Relaxed surfaces of Nb3S4 (P63/m)

Miller indices refer to the conventional cell with roughly a = 9.7 Å, c = 3.4 Å. A slab's termination, or an adsorbate's site, needn't be the most stable one. Unless it was free, the lattice is the bulk crystal's, which may come from another functional.

A (10-10) slab with NbS2 beyond the crystal's formula (Nb10S14), relaxed in r2SCAN:
24
Lattice="3.3853 0 0 0 9.6473 0 0 0 26.6749" pbc="T T F"
S 2.539 1.8 7.431
S 0.846 4.773 7.664
S 0.846 8.289 7.889
Nb 2.539 6.547 8.298
Nb 0.846 1.069 9.042
Nb 2.539 3.5 9.188
Nb 0.846 7.577 10.311
S 2.539 5.794 10.603
S 2.539 9.523 10.562
S 0.846 2.763 10.82
Nb 0.846 0.652 12.371
S 0.846 7.868 12.918
S 2.539 1.779 13.757
Nb 2.539 8.995 14.303
S 2.539 6.885 15.854
S 0.846 0.125 16.113
S 0.846 3.853 16.072
Nb 2.539 2.07 16.364
Nb 0.846 6.147 17.487
Nb 2.539 8.579 17.633
Nb 0.846 3.1 18.377
S 2.539 1.358 18.786
S 2.539 4.874 19.011
S 0.846 7.847 19.244

A (10-10) slab with S2 beyond the crystal's formula (Nb24S34), relaxed in r2SCAN:
58
Lattice="3.3853 0 0 0 19.2946 0 0 0 36.3043" pbc="T T F"
S 2.481 0.777 7.093
Nb 0.788 0.558 8.759
S 0.788 17.542 9.338
S 2.481 1.645 10.227
Nb 2.481 18.506 10.886
S 2.481 6.76 12.181
S 2.481 16.297 12.262
S 0.788 9.708 12.481
S 0.788 3.627 12.614
S 0.788 19.202 12.622
S 0.788 13.216 12.775
Nb 2.481 1.859 12.862
Nb 2.481 11.47 13.149
Nb 0.788 5.999 13.775
Nb 0.788 15.632 13.923
Nb 2.481 8.414 13.984
Nb 2.481 17.943 14.116
Nb 0.788 2.83 14.974
S 2.481 1.067 15.234
Nb 0.788 12.455 15.181
S 2.481 4.768 15.275
S 2.481 10.669 15.439
S 2.481 14.409 15.463
S 0.788 7.644 15.604
S 0.788 17.297 15.769
Nb 0.788 5.493 17.108
Nb 0.788 15.135 17.302
S 0.788 3.051 17.608
S 0.788 12.701 17.794
S 2.481 6.594 18.51
S 2.481 16.244 18.697
Nb 2.481 4.16 19.002
Nb 2.481 13.802 19.196
S 2.481 1.998 20.535
S 2.481 11.651 20.701
S 0.788 4.886 20.841
S 0.788 8.626 20.865
S 0.788 14.526 21.03
Nb 2.481 6.84 21.123
S 0.788 18.228 21.071
Nb 2.481 16.465 21.331
Nb 0.788 1.352 22.188
Nb 0.788 10.88 22.32
Nb 2.481 3.663 22.381
Nb 2.481 13.295 22.529
Nb 0.788 7.825 23.155
Nb 0.788 17.435 23.443
S 2.481 6.079 23.529
S 2.481 0.093 23.682
S 2.481 15.667 23.69
S 2.481 9.586 23.823
S 0.788 2.997 24.043
S 0.788 12.534 24.123
Nb 0.788 0.789 25.418
S 0.788 17.65 26.077
S 2.481 1.753 26.967
Nb 2.481 18.737 27.545
S 0.788 18.518 29.212
